Relaxed crystal structures

BaAg2SnSe4 (I222), relaxed in HSEsol:
{"group": "I222", "cell": {"a": 7.478, "b": 7.065, "c": 8.323}, "sites": [["Ba", "2a", 0, 0, 0], ["Sn", "2c", 0, 0, 0.5], ["Ag", "4j", 0, 0.5, 0.3156], ["Se", "8k", 0.1952, 0.2056, 0.326]]}

AgSnSe2 (I41/amd), relaxed in HSEsol:
{"group": "I4_1/amd", "origin": 1, "cell": {"a": 5.586, "c": 11.406}, "sites": [["Ag", "4a", 0, 0, 0], ["Sn", "4b", 0, 0, 0.5], ["Se", "8e", 0, 0, 0.2519]]}

SnSe (Fm-3m), relaxed in HSEsol:
{"group": "Fm-3m", "cell": {"a": 5.939}, "sites": [["Sn", "4a", 0, 0, 0], ["Se", "4b", 0.5, 0.5, 0.5]]}

Li2SnSe2 (P-3m1), relaxed in HSEsol:
{"group": "P-3m1", "cell": {"a": 4.234, "c": 6.929}, "sites": [["Sn", "1a", 0, 0, 0], ["Se", "2d", "1/3", "2/3", 0.2552], ["Li", "2d", "1/3", "2/3", 0.6277]]}

Li4Sn3Se5 (R-3m), relaxed in HSEsol:
{"group": "R-3m", "cell": {"a": 4.219, "c": 51.632}, "sites": [["Se", "3a", 0, 0, 0], ["Sn", "3b", 0, 0, 0.5], ["Se", "6c", 0, 0, 0.3993], ["Se", "6c", 0, 0, 0.1335], ["Sn", "6c", 0, 0, 0.2332], ["Li", "6c", 0, 0, 0.3495], ["Li", "6c", 0, 0, 0.0497]]}

NaCuSnSe2 (P4/nmm), relaxed in HSEsol:
{"group": "P4/nmm", "origin": 2, "cell": {"a": 4.14, "c": 12.796}, "sites": [["Cu", "2a", 0.75, 0.25, 0], ["Se", "2c", 0.25, 0.25, 0.1144], ["Na", "2c", 0.25, 0.25, 0.8311], ["Sn", "2c", 0.25, 0.25, 0.384], ["Se", "2c", 0.25, 0.25, 0.6091]]}

NaAgSnSe2 (P4/nmm), relaxed in HSEsol:
{"group": "P4/nmm", "origin": 2, "cell": {"a": 4.193, "c": 13.279}, "sites": [["Ag", "2a", 0.75, 0.25, 0], ["Se", "2c", 0.25, 0.25, 0.1359], ["Na", "2c", 0.25, 0.25, 0.8196], ["Sn", "2c", 0.25, 0.25, 0.3894], ["Se", "2c", 0.25, 0.25, 0.6047]]}

NaAgSnSe2 (Pmn21), relaxed in HSEsol:
{"group": "Pmn2_1", "cell": {"a": 4.194, "b": 13.259, "c": 4.201}, "sites": [["Na", "2a", 0, 0.1805, 0], ["Ag", "2a", 0, 1.0001, 0.5002], ["Sn", "2a", 0, 0.611, 0.977], ["Se", "2a", 0, 0.3953, 0.9532], ["Se", "2a", 0, 0.8642, -0.0012]]}

La2SnSe3 (P-4m2), relaxed in HSEsol:
{"group": "P-4m2", "cell": {"a": 4.159, "c": 9.094}, "sites": [["Sn", "1a", 0, 0, 0], ["Se", "1b", 0.5, 0.5, 0], ["La", "2g", 0, 0.5, 0.2927], ["Se", "2g", 0, 0.5, 0.6296]]}

SnSe (Cmcm), relaxed in HSEsol:
{"group": "Cmcm", "cell": {"a": 4.21, "b": 11.624, "c": 4.191}, "sites": [["Sn", "4c", 0, 0.1234, 0.25], ["Se", "4c", 0, 0.3544, 0.25]]}

NaAgSnSe2 (P21/m), relaxed in HSEsol:
{"group": "P2_1/m", "cell": {"a": 6.854, "b": 4.256, "c": 8.288, "beta": 92.6}, "sites": [["Na", "2e", 0.2761, 0.25, -0.0437], ["Se", "2e", 0.6333, 0.25, 0.2787], ["Se", "2e", 0.8691, 0.25, 0.8219], ["Ag", "2e", 0.5647, 0.25, 0.6049], ["Sn", "2e", 1.0118, 0.25, 0.362]]}

NaAgSnSe2 (P-3m1), relaxed in HSEsol:
{"group": "P-3m1", "cell": {"a": 4.172, "c": 16.903}, "sites": [["Ag", "2d", "1/3", "2/3", 0.95], ["Se", "2d", "1/3", "2/3", 0.1134], ["Na", "2c", 0, 0, 0.2019], ["Se", "2d", "1/3", "2/3", 0.6637], ["Sn", "2d", "1/3", "2/3", 0.4185]]}

NaLiSnSe2 (Pmn21), relaxed in HSEsol:
{"group": "Pmn2_1", "cell": {"a": 4.18, "b": 12.862, "c": 4.188}, "sites": [["Na", "2a", 0, 0.1737, 0], ["Li", "2a", 0, -0.0001, 0.4984], ["Sn", "2a", 0, 0.6157, 0.9746], ["Se", "2a", 0, 0.3926, 0.9484], ["Se", "2a", 0, 0.884, -0.0019]]}
